Relaxed crystal structures

Ir4Cu2B3 (Immm), relaxed in r2SCAN:
{"group": "Immm", "cell": {"a": 2.878, "b": 2.83, "c": 25.62}, "sites": [["Ir", "4i", 0, 0, 0.0559], ["Ir", "4j", 0.5, 0, 0.154], ["Cu", "4j", 0, 0.5, 0.2234], ["B", "4j", 0, 0.5, 0.1195], ["B", "2b", 0.5, 0, 0]]}

Ir2Zn2B (Amm2), relaxed in r2SCAN:
{"group": "Amm2", "cell": {"a": 2.929, "b": 2.865, "c": 14.83}, "sites": [["Ir", "2a", 0, 0, 0], ["Ir", "2b", 0.5, 0, 0.1698], ["B", "2a", 0, 0, 0.6061], ["Zn", "2a", 0, 0, 0.7868], ["Zn", "2b", 0.5, 0, 0.396]]}

Ir2ZnB2 (I4/mmm), relaxed in r2SCAN:
{"group": "I4/mmm", "cell": {"a": 3.833, "c": 7.868}, "sites": [["Zn", "2a", 0, 0, 0], ["Ir", "4d", 0, 0.5, 0.25], ["B", "4e", 0, 0, 0.387]]}

Ir3Zn2B2 (P-4m2), relaxed in r2SCAN:
{"group": "P-4m2", "cell": {"a": 2.796, "c": 10.924}, "sites": [["Ir", "1a", 0, 0, 0], ["B", "2g", 0, 0.5, 0.1473], ["Ir", "2g", 0, 0.5, 0.7637], ["Zn", "2g", 0, 0.5, 0.4099]]}

Ir3Au2B2 (P-4m2), relaxed in r2SCAN:
{"group": "P-4m2", "cell": {"a": 2.824, "c": 11.553}, "sites": [["Ir", "1a", 0, 0, 0], ["B", "2g", 0, 0.5, 0.14], ["Ir", "2g", 0, 0.5, 0.782], ["Au", "2g", 0, 0.5, 0.4069]]}

Ir3ZnB2 (I-4m2), relaxed in r2SCAN:
{"group": "I-4m2", "cell": {"a": 2.805, "c": 17.967}, "sites": [["Ir", "2a", 0, 0, 0], ["B", "4f", 0, 0.5, 0.09], ["Ir", "4f", 0, 0.5, 0.8576], ["Zn", "2c", 0, 0.5, 0.25]]}

MgIr3B2 (I-4m2), relaxed in r2SCAN:
{"group": "I-4m2", "cell": {"a": 2.834, "c": 18.176}, "sites": [["Ir", "2a", 0, 0, 0], ["B", "4f", 0, 0.5, 0.0894], ["Ir", "4f", 0, 0.5, 0.8613], ["Mg", "2c", 0, 0.5, 0.25]]}

Ir3GaB2 (I-4m2), relaxed in r2SCAN:
{"group": "I-4m2", "cell": {"a": 2.808, "c": 18.061}, "sites": [["Ir", "2a", 0, 0, 0], ["B", "4f", 0, 0.5, 0.0878], ["Ir", "4f", 0, 0.5, 0.8557], ["Ga", "2c", 0, 0.5, 0.25]]}

Ir4ZnB3 (Amm2), relaxed in r2SCAN:
{"group": "Amm2", "cell": {"a": 2.828, "b": 2.796, "c": 23.259}, "sites": [["Zn", "2b", 0.5, 0, 0.5], ["Ir", "2a", 0, 0, 0.0829], ["B", "2b", 0.5, 0, 0.623], ["Ir", "2b", 0.5, 0, 0.1928], ["B", "2a", 0, 0, 0.2603], ["Ir", "2b", 0.5, 0, 0.8035], ["B", "2b", 0.5, 0, 0.3784], ["Ir", "2a", 0, 0, 0.9162]]}

Ir3ZnB2 (Pmmm), relaxed in r2SCAN:
{"group": "Pmmm", "cell": {"a": 2.803, "b": 2.81, "c": 9.017}, "sites": [["Ir", "1a", 0, 0, 0], ["B", "2r", 0, 0.5, 0.1843], ["Ir", "2s", 0.5, 0, 0.2831], ["Zn", "1g", 0, 0.5, 0.5]]}

Ir3ZnB2 (P42/mmc), relaxed in r2SCAN:
{"group": "P4_2/mmc", "cell": {"a": 2.808, "c": 17.909}, "sites": [["Ir", "2e", 0, 0, 0.25], ["Ir", "4i", 0, 0.5, 0.3927], ["B", "4i", 0, 0.5, 0.1599], ["Zn", "2c", 0, 0.5, 0]]}

Ir3ZnB2 (P6/mmm), relaxed in r2SCAN:
{"group": "P6/mmm", "cell": {"a": 5.564, "c": 2.844}, "sites": [["Zn", "1a", 0, 0, 0], ["B", "2c", "1/3", "2/3", 0], ["Ir", "3g", 0.5, 0, 0.5]]}
